Relaxed surfaces of SnTi2O6 (P42/mnm)

Miller indices refer to the conventional cell with roughly a = 4.6 Å, c = 9.1 Å. A slab's termination, or an adsorbate's site, needn't be the most stable one. Unless it was free, the lattice is the bulk crystal's, which may come from another functional.

A (110) slab (48 O, 8 Sn and 16 Ti atoms), relaxed in r2SCAN+rVV10:
72
Lattice="6.5623 0 0 0 9.1065 0 0 0 27.1733" pbc="T T F"
O 0 0 7.21
O 0 2.955 7.29
O 0 6.152 7.29
Ti 0 1.472 8.281
Ti 0 7.635 8.281
O 2.032 1.582 8.482
O 4.53 1.582 8.482
Sn 0 4.553 8.473
O 2.082 4.553 8.544
O 4.48 4.553 8.544
O 2.032 7.524 8.482
O 4.53 7.524 8.482
Sn 3.281 0 8.809
Ti 3.281 3.051 8.867
Ti 3.281 6.055 8.867
O 0 0 9.722
O 0 3.025 9.915
O 0 6.082 9.915
O 3.281 3.012 10.649
O 3.281 6.095 10.649
O 3.281 0 10.792
Sn 0 0 11.712
Ti 0 3.043 11.729
Ti 0 6.063 11.729
O 1.325 1.576 11.902
O 5.237 1.576 11.902
O 1.244 4.553 11.933
O 5.318 4.553 11.933
O 1.325 7.531 11.902
O 5.237 7.531 11.902
Ti 3.281 1.483 12.126
Sn 3.281 4.553 12.08
Ti 3.281 7.623 12.126
O 3.281 0 13.303
O 3.281 2.945 13.286
O 3.281 6.161 13.286
O 0 0 13.87
O 0 2.945 13.888
O 0 6.161 13.888
Ti 0 1.483 15.047
Ti 0 7.623 15.047
Sn 0 4.553 15.093
O 2.037 4.553 15.241
O 4.525 4.553 15.241
O 1.956 1.576 15.271
O 4.606 1.576 15.271
O 1.956 7.531 15.271
O 4.606 7.531 15.271
Ti 3.281 3.043 15.444
Ti 3.281 6.063 15.444
Sn 3.281 0 15.461
O 0 0 16.381
O 0 3.012 16.524
O 0 6.095 16.524
O 3.281 3.025 17.258
O 3.281 6.082 17.258
O 3.281 0 17.452
Ti 0 3.051 18.306
Ti 0 6.055 18.306
Sn 0 0 18.365
O 1.199 4.553 18.63
O 5.363 4.553 18.63
O 1.249 1.582 18.692
O 5.314 1.582 18.692
Sn 3.281 4.553 18.7
O 1.249 7.524 18.692
O 5.314 7.524 18.692
Ti 3.281 1.472 18.892
Ti 3.281 7.635 18.892
O 3.281 2.955 19.883
O 3.281 6.152 19.883
O 3.281 0 19.964

A (100) slab (36 O, 6 Sn and 12 Ti atoms), relaxed in r2SCAN+rVV10:
54
Lattice="4.6403 0 0 0 9.1065 0 0 0 28.1602" pbc="T T F"
O 1.725 2.945 7.277
O 1.725 6.161 7.277
O 1.483 0 7.37
Ti 2.112 1.466 8.27
Sn 2.305 4.553 8.309
Ti 2.112 7.64 8.27
O 3.302 0 8.997
O 3.4 3.005 9.127
O 3.4 6.101 9.127
O 0.954 1.566 9.69
O 0.954 7.541 9.69
O 0.928 4.553 9.785
Sn 4.55 0 10.576
Ti 4.562 3.063 10.592
Ti 4.562 6.044 10.592
O 3.662 1.591 11.491
O 3.716 4.553 11.462
O 3.662 7.515 11.491
O 1.384 0 12.031
O 1.359 2.97 12.014
O 1.359 6.136 12.014
Ti 2.241 1.51 12.913
Sn 2.267 4.553 12.94
Ti 2.241 7.596 12.913
O 3.169 0 13.756
O 3.234 2.979 13.839
O 3.234 6.128 13.839
O 0.914 1.575 14.321
O 0.914 7.532 14.321
O 0.849 4.553 14.405
Sn 4.587 0 15.22
Ti 4.561 3.043 15.247
Ti 4.561 6.064 15.247
O 3.679 1.583 16.146
O 3.704 4.553 16.129
O 3.679 7.523 16.146
O 1.396 0 16.698
O 1.342 2.962 16.67
O 1.342 6.145 16.67
Ti 2.242 1.49 17.568
Sn 2.23 4.553 17.584
Ti 2.242 7.616 17.568
O 3.249 0 18.375
O 3.274 2.987 18.47
O 3.274 6.119 18.47
O 1.08 1.548 19.033
O 1.08 7.558 19.033
O 0.982 4.553 19.163
Sn 4.625 0 19.851
Ti 4.432 3.087 19.89
Ti 4.432 6.02 19.89
O 3.803 4.553 20.791
O 4.045 1.608 20.883
O 4.045 7.498 20.883
